Relaxed structures from a DFT study of SiCl2N(C(CH3)(NCH3))(CH3) adsorbed on Si-terminated CoSi2(111)

They can include metastable forms and reference structures, such as a clean host or a free molecule. Learned potentials proposed many of the starting structures, and made any amorphous part.

A slab (C4Cl2Co36H9N2Si73), relaxed in rev-vdW-DF2 with the first 54 atoms held:
126
Lattice="11.3475 0 0 -5.6737 9.8272 0 0 0 27.5" pbc="T T F"
Si 0 2.184 6
Si 3.783 2.184 6
Si 7.565 2.184 6
Si -1.891 5.46 6
Si 1.891 5.46 6
Si 5.674 5.46 6
Si -3.782 8.735 6
Si 0 8.735 6
Si 3.783 8.735 6
Co 1.891 1.092 6.772
Co 5.674 1.092 6.772
Co 9.456 1.092 6.772
Co 0 4.368 6.772
Co 3.783 4.368 6.772
Co 7.565 4.368 6.772
Co -1.891 7.643 6.772
Co 1.891 7.643 6.772
Co 5.674 7.643 6.772
Si 0 0 7.544
Si 3.783 0 7.544
Si 7.565 0 7.544
Si -1.891 3.276 7.544
Si 1.891 3.276 7.544
Si 5.674 3.276 7.544
Si -3.783 6.552 7.544
Si 0 6.552 7.544
Si 3.783 6.552 7.544
Si 1.891 1.092 9.088
Si 5.674 1.092 9.088
Si 9.456 1.092 9.088
Si 0 4.368 9.088
Si 3.783 4.368 9.088
Si 7.565 4.368 9.088
Si -1.891 7.643 9.088
Si 1.891 7.643 9.088
Si 5.674 7.643 9.088
Co 0 0 9.861
Co 3.783 0 9.861
Co 7.565 0 9.861
Co -1.891 3.276 9.861
Co 1.891 3.276 9.861
Co 5.674 3.276 9.861
Co -3.783 6.552 9.861
Co 0 6.552 9.861
Co 3.783 6.552 9.861
Si 0 2.184 10.633
Si 3.783 2.184 10.633
Si 7.565 2.184 10.633
Si -1.891 5.46 10.633
Si 1.891 5.46 10.633
Si 5.674 5.46 10.633
Si -3.782 8.735 10.633
Si 0 8.735 10.633
Si 3.783 8.735 10.633
Si 0.027 0.006 12.193
Si -1.864 3.267 12.189
Si 1.92 3.26 12.187
Si 5.7 3.262 12.187
Si -3.741 6.527 12.197
Si 0.028 6.527 12.185
Si 3.795 6.523 12.195
Si -1.864 9.804 12.186
Si 1.916 9.805 12.187
Co 3.81 2.163 12.927
Co 7.587 2.168 12.923
Co 5.701 5.446 12.936
Co -3.762 8.72 12.93
Co 0.025 8.711 12.939
Co 3.809 8.718 12.92
Co 0.025 2.205 12.958
Co -1.847 5.434 12.974
Co 1.899 5.427 12.965
Si 1.909 1.085 13.696
Si 5.694 1.073 13.69
Si 9.477 1.08 13.682
Si 3.8 4.353 13.704
Si 7.589 4.355 13.704
Si -1.87 7.63 13.696
Si 1.909 7.625 13.701
Si 5.69 7.632 13.701
Si 0.021 4.37 13.81
Si 3.816 2.167 15.227
Si 7.564 2.17 15.22
Si -3.779 8.733 15.238
Si 3.795 8.718 15.227
Si 0.02 2.212 15.27
Si 1.894 5.444 15.294
Si 5.692 5.447 15.25
Si -1.84 5.46 15.306
Si 0.01 8.722 15.262
Co 1.894 1.096 15.993
Co 5.692 1.086 15.992
Co 9.48 1.088 15.969
Co 3.801 4.354 16.002
Co 7.59 4.355 16.003
Co -1.889 7.642 15.981
Co 1.896 7.629 15.995
Co 5.678 7.638 16.011
Co 0.025 4.394 16.311
Si 7.598 0.005 16.625
Si 9.416 3.225 16.634
Si 3.776 0.014 16.652
Si 1.97 3.231 16.678
Si 5.688 3.269 16.694
Si 3.785 6.553 16.675
Si 7.557 6.552 16.656
Si -5.668 9.819 16.659
Si 0.029 6.641 16.88
Si 0.002 4.226 18.525
N -0.306 7.086 18.681
H -0.152 9.221 18.804
H 1.362 8.292 18.99
C 0.291 8.305 19.232
N -1.396 5.158 19.31
C -1.271 6.483 19.396
Cl -0.219 2.367 19.507
H 8.752 3.455 19.579
Cl 1.655 4.955 19.648
H 7.855 4.982 19.582
C -2.562 4.497 19.908
H -3.238 7.095 19.9
H -2.015 8.344 20.19
C -2.21 7.27 20.258
H 0.188 8.322 20.325
H -2.494 4.51 21.008
H -2.169 6.949 21.31

A slab (C4Cl2Co36H9N2Si73), relaxed in rev-vdW-DF2 with the first 54 atoms held:
126
Lattice="11.3475 0 0 -5.6737 9.8272 0 0 0 27.5" pbc="T T F"
Si 0 2.184 6
Si 3.783 2.184 6
Si 7.565 2.184 6
Si -1.891 5.46 6
Si 1.891 5.46 6
Si 5.674 5.46 6
Si -3.782 8.735 6
Si 0 8.735 6
Si 3.783 8.735 6
Co 1.891 1.092 6.772
Co 5.674 1.092 6.772
Co 9.456 1.092 6.772
Co 0 4.368 6.772
Co 3.783 4.368 6.772
Co 7.565 4.368 6.772
Co -1.891 7.643 6.772
Co 1.891 7.643 6.772
Co 5.674 7.643 6.772
Si 0 0 7.544
Si 3.783 0 7.544
Si 7.565 0 7.544
Si -1.891 3.276 7.544
Si 1.891 3.276 7.544
Si 5.674 3.276 7.544
Si -3.783 6.552 7.544
Si 0 6.552 7.544
Si 3.783 6.552 7.544
Si 1.891 1.092 9.088
Si 5.674 1.092 9.088
Si 9.456 1.092 9.088
Si 0 4.368 9.088
Si 3.783 4.368 9.088
Si 7.565 4.368 9.088
Si -1.891 7.643 9.088
Si 1.891 7.643 9.088
Si 5.674 7.643 9.088
Co 0 0 9.861
Co 3.783 0 9.861
Co 7.565 0 9.861
Co -1.891 3.276 9.861
Co 1.891 3.276 9.861
Co 5.674 3.276 9.861
Co -3.783 6.552 9.861
Co 0 6.552 9.861
Co 3.783 6.552 9.861
Si 0 2.184 10.633
Si 3.783 2.184 10.633
Si 7.565 2.184 10.633
Si -1.891 5.46 10.633
Si 1.891 5.46 10.633
Si 5.674 5.46 10.633
Si -3.782 8.735 10.633
Si 0 8.735 10.633
Si 3.783 8.735 10.633
Si -1.87 3.243 12.196
Si 5.672 3.249 12.191
Si 1.923 3.251 12.196
Si 3.801 6.538 12.178
Si -3.761 6.56 12.187
Si 0.023 6.554 12.186
Si -5.648 9.818 12.186
Si -1.869 9.818 12.183
Si 1.912 9.814 12.179
Co 7.56 2.156 12.948
Co -1.869 5.446 12.911
Co 1.911 5.448 12.925
Co 5.692 5.449 12.918
Co 0.024 8.745 12.947
Co 3.804 8.722 12.919
Co 3.794 2.147 12.999
Co 0.039 2.159 12.965
Co -3.761 8.752 12.963
Si 9.468 1.077 13.696
Si 0.016 4.359 13.694
Si 3.796 4.357 13.698
Si 7.58 4.357 13.671
Si -1.873 7.639 13.689
Si 1.909 7.635 13.695
Si 5.689 7.638 13.691
Si 1.904 1.081 13.813
Si 5.68 1.076 13.786
Si -1.878 5.46 15.211
Si 1.899 5.472 15.224
Si 5.671 5.477 15.21
Si 0.041 8.718 15.245
Si 3.79 8.713 15.209
Si 3.785 2.134 15.312
Si 0.023 2.163 15.277
Si 7.543 2.155 15.254
Si -3.779 8.738 15.268
Co 9.44 1.098 15.992
Co 3.792 4.348 15.997
Co -0.008 4.369 16
Co 7.573 4.353 15.959
Co -1.878 7.644 15.981
Co 1.908 7.635 16.008
Co 5.682 7.638 15.998
Co 1.888 1.075 16.247
Co 5.664 1.061 16.267
Si 5.699 3.348 16.613
Si 1.87 3.366 16.63
Si 7.578 6.509 16.615
Si 9.448 3.287 16.654
Si -0.003 6.545 16.677
Si 3.789 6.543 16.695
Si 1.963 9.781 16.688
Si 5.564 9.796 16.657
Si -1.855 9.717 16.76
N 2.753 0.417 18.204
H -3.671 8.284 18.393
Si 5.639 1.181 18.463
C 2.919 1.585 18.943
C -3.61 9.197 18.995
N 4.123 2.102 19.11
H 0.797 1.746 19.28
H -4.631 9.496 19.268
H 3.562 4.125 19.398
Cl 7.17 2.128 19.564
H 1.701 3.23 19.629
Cl -0.196 9.244 19.642
C 1.736 2.135 19.689
H 5.266 3.755 19.73
C 4.244 3.381 19.831
H -3.017 8.983 19.897
H 1.812 1.865 20.757
H 4.026 3.236 20.901

A slab (C4Cl2Co36H9N2Si73), relaxed in rev-vdW-DF2 with the first 54 atoms held:
126
Lattice="11.3475 0 0 -5.6737 9.8272 0 0 0 27.5" pbc="T T F"
Si 0 2.184 6
Si 3.783 2.184 6
Si 7.565 2.184 6
Si -1.891 5.46 6
Si 1.891 5.46 6
Si 5.674 5.46 6
Si -3.782 8.735 6
Si 0 8.735 6
Si 3.783 8.735 6
Co 1.891 1.092 6.772
Co 5.674 1.092 6.772
Co 9.456 1.092 6.772
Co 0 4.368 6.772
Co 3.783 4.368 6.772
Co 7.565 4.368 6.772
Co -1.891 7.643 6.772
Co 1.891 7.643 6.772
Co 5.674 7.643 6.772
Si 0 0 7.544
Si 3.783 0 7.544
Si 7.565 0 7.544
Si -1.891 3.276 7.544
Si 1.891 3.276 7.544
Si 5.674 3.276 7.544
Si -3.783 6.552 7.544
Si 0 6.552 7.544
Si 3.783 6.552 7.544
Si 1.891 1.092 9.088
Si 5.674 1.092 9.088
Si 9.456 1.092 9.088
Si 0 4.368 9.088
Si 3.783 4.368 9.088
Si 7.565 4.368 9.088
Si -1.891 7.643 9.088
Si 1.891 7.643 9.088
Si 5.674 7.643 9.088
Co 0 0 9.861
Co 3.783 0 9.861
Co 7.565 0 9.861
Co -1.891 3.276 9.861
Co 1.891 3.276 9.861
Co 5.674 3.276 9.861
Co -3.783 6.552 9.861
Co 0 6.552 9.861
Co 3.783 6.552 9.861
Si 0 2.184 10.633
Si 3.783 2.184 10.633
Si 7.565 2.184 10.633
Si -1.891 5.46 10.633
Si 1.891 5.46 10.633
Si 5.674 5.46 10.633
Si -3.782 8.735 10.633
Si 0 8.735 10.633
Si 3.783 8.735 10.633
Si 0.028 0.007 12.194
Si -1.862 3.257 12.188
Si 1.904 3.258 12.19
Si 5.711 3.253 12.194
Si -3.758 6.525 12.193
Si 0.026 6.522 12.19
Si 3.815 6.541 12.194
Si -1.867 9.814 12.184
Si 1.925 9.813 12.188
Co 3.801 2.172 12.923
Co 1.925 5.443 12.934
Co 5.697 5.432 12.944
Co -3.758 8.721 12.919
Co 0.021 8.718 12.911
Co 3.816 8.737 12.938
Co 0.011 2.183 12.99
Co 7.605 2.161 12.954
Co -1.871 5.434 12.95
Si 1.906 1.081 13.705
Si 5.694 1.082 13.689
Si 3.8 4.343 13.726
Si 7.593 4.344 13.725
Si 0.024 4.374 13.748
Si -1.875 7.627 13.691
Si 1.915 7.637 13.69
Si 5.698 7.627 13.69
Si 9.478 1.082 13.777
Si 3.812 2.149 15.224
Si 1.948 5.453 15.23
Si -3.752 8.726 15.219
Si 0 8.739 15.196
Si 3.815 8.73 15.247
Si -0.008 2.22 15.307
Si 7.586 2.151 15.275
Si -1.846 5.442 15.272
Si 5.697 5.398 15.262
Co 1.89 1.09 16.004
Co 5.686 1.072 15.988
Co 7.628 4.326 16.035
Co -1.898 7.644 15.997
Co 1.93 7.64 15.989
Co 5.705 7.607 15.979
Co 3.756 4.312 16.053
Co 0.079 4.489 16.09
Co 9.452 1.049 16.194
Si 3.819 6.536 16.644
Si 0.006 6.697 16.624
Si -5.611 9.775 16.632
Si 5.689 3.267 16.699
Si -3.773 6.537 16.687
Si -1.895 9.825 16.689
Si 1.837 9.773 16.674
Si 1.882 3.179 16.848
Si -1.833 3.273 16.798
N 0.655 3.992 17.993
Si 9.544 1.015 18.473
C -0.689 3.432 18.466
H 2.255 5.266 18.515
C 1.299 4.93 18.939
H -1.518 5.405 18.939
N -0.558 2.106 19.023
H 0.68 5.821 19.125
C -1.398 4.414 19.404
Cl 7.738 1.526 19.51
Cl 4.295 9.023 19.461
H 8.948 4.018 19.619
H 1.397 2.11 19.827
H 1.506 4.43 19.897
C 0.356 1.926 20.146
H -0.871 4.538 20.363
H 0.297 0.891 20.501
H 0.117 2.594 20.992

A slab (C4Cl2Co36H9N2Si73), relaxed in rev-vdW-DF2 with the first 54 atoms held:
126
Lattice="11.3475 0 0 -5.6737 9.8272 0 0 0 27.5" pbc="T T F"
Si 0 2.184 6
Si 3.783 2.184 6
Si 7.565 2.184 6
Si -1.891 5.46 6
Si 1.891 5.46 6
Si 5.674 5.46 6
Si -3.782 8.735 6
Si 0 8.735 6
Si 3.783 8.735 6
Co 1.891 1.092 6.772
Co 5.674 1.092 6.772
Co 9.456 1.092 6.772
Co 0 4.368 6.772
Co 3.783 4.368 6.772
Co 7.565 4.368 6.772
Co -1.891 7.643 6.772
Co 1.891 7.643 6.772
Co 5.674 7.643 6.772
Si 0 0 7.544
Si 3.783 0 7.544
Si 7.565 0 7.544
Si -1.891 3.276 7.544
Si 1.891 3.276 7.544
Si 5.674 3.276 7.544
Si -3.783 6.552 7.544
Si 0 6.552 7.544
Si 3.783 6.552 7.544
Si 1.891 1.092 9.088
Si 5.674 1.092 9.088
Si 9.456 1.092 9.088
Si 0 4.368 9.088
Si 3.783 4.368 9.088
Si 7.565 4.368 9.088
Si -1.891 7.643 9.088
Si 1.891 7.643 9.088
Si 5.674 7.643 9.088
Co 0 0 9.861
Co 3.783 0 9.861
Co 7.565 0 9.861
Co -1.891 3.276 9.861
Co 1.891 3.276 9.861
Co 5.674 3.276 9.861
Co -3.783 6.552 9.861
Co 0 6.552 9.861
Co 3.783 6.552 9.861
Si 0 2.184 10.633
Si 3.783 2.184 10.633
Si 7.565 2.184 10.633
Si -1.891 5.46 10.633
Si 1.891 5.46 10.633
Si 5.674 5.46 10.633
Si -3.782 8.735 10.633
Si 0 8.735 10.633
Si 3.783 8.735 10.633
Si 3.801 0.002 12.187
Si 7.587 0.008 12.187
Si -1.875 3.264 12.185
Si 1.911 3.263 12.18
Si 5.693 3.266 12.185
Si 0.016 6.518 12.196
Si 3.819 6.527 12.192
Si 7.568 6.522 12.196
Si -5.65 9.813 12.178
Co 0.018 2.169 12.918
Co 3.796 2.193 12.948
Co 1.93 5.433 12.947
Co -3.762 8.72 12.923
Co 0.019 8.722 12.911
Co 3.806 8.726 12.919
Co 7.581 2.2 12.962
Co -1.897 5.432 12.966
Co 5.692 5.422 12.998
Si 1.902 1.081 13.694
Si 5.686 1.087 13.689
Si 9.47 1.086 13.692
Si 0.017 4.351 13.696
Si -1.877 7.633 13.692
Si 1.907 7.632 13.671
Si 5.691 7.632 13.697
Si 3.801 4.351 13.787
Si 7.577 4.356 13.81
Si 0.008 2.159 15.208
Si 3.755 2.165 15.246
Si -3.772 8.745 15.224
Si 0.006 8.733 15.211
Si 3.803 8.752 15.21
Si 7.576 2.184 15.267
Si -1.896 5.438 15.278
Si 1.928 5.429 15.252
Si 5.685 5.409 15.311
Co 1.886 1.08 16.007
Co 5.671 1.091 15.98
Co 9.46 1.085 16
Co 0.031 4.371 15.993
Co -1.869 7.643 15.997
Co 1.898 7.627 15.96
Co 5.678 7.622 15.997
Co 7.581 4.35 16.245
Co 3.803 4.336 16.266
Si -3.752 6.638 16.625
Si 3.769 6.623 16.614
Si 1.886 9.784 16.616
Si -1.775 3.244 16.656
Si 1.828 3.224 16.689
Si 0.014 6.56 16.656
Si -1.881 9.819 16.676
Si 5.674 9.815 16.693
Si 5.645 3.163 16.76
N 6.711 3.693 18.201
H 7.468 1.736 18.393
Si 3.82 4.451 18.463
C 6.542 4.862 18.94
C 7.402 2.648 18.995
N 5.336 5.375 19.108
H 8.42 2.95 19.272
H -2.684 5.026 19.281
H 5.894 7.399 19.394
Cl 3.986 2.688 19.642
Cl 2.29 5.397 19.566
H -3.59 6.51 19.621
C 7.723 5.415 19.686
H 4.191 7.026 19.726
C 5.213 6.654 19.828
H 6.806 2.431 19.895
H 7.645 5.15 20.756
H 5.432 6.511 20.897
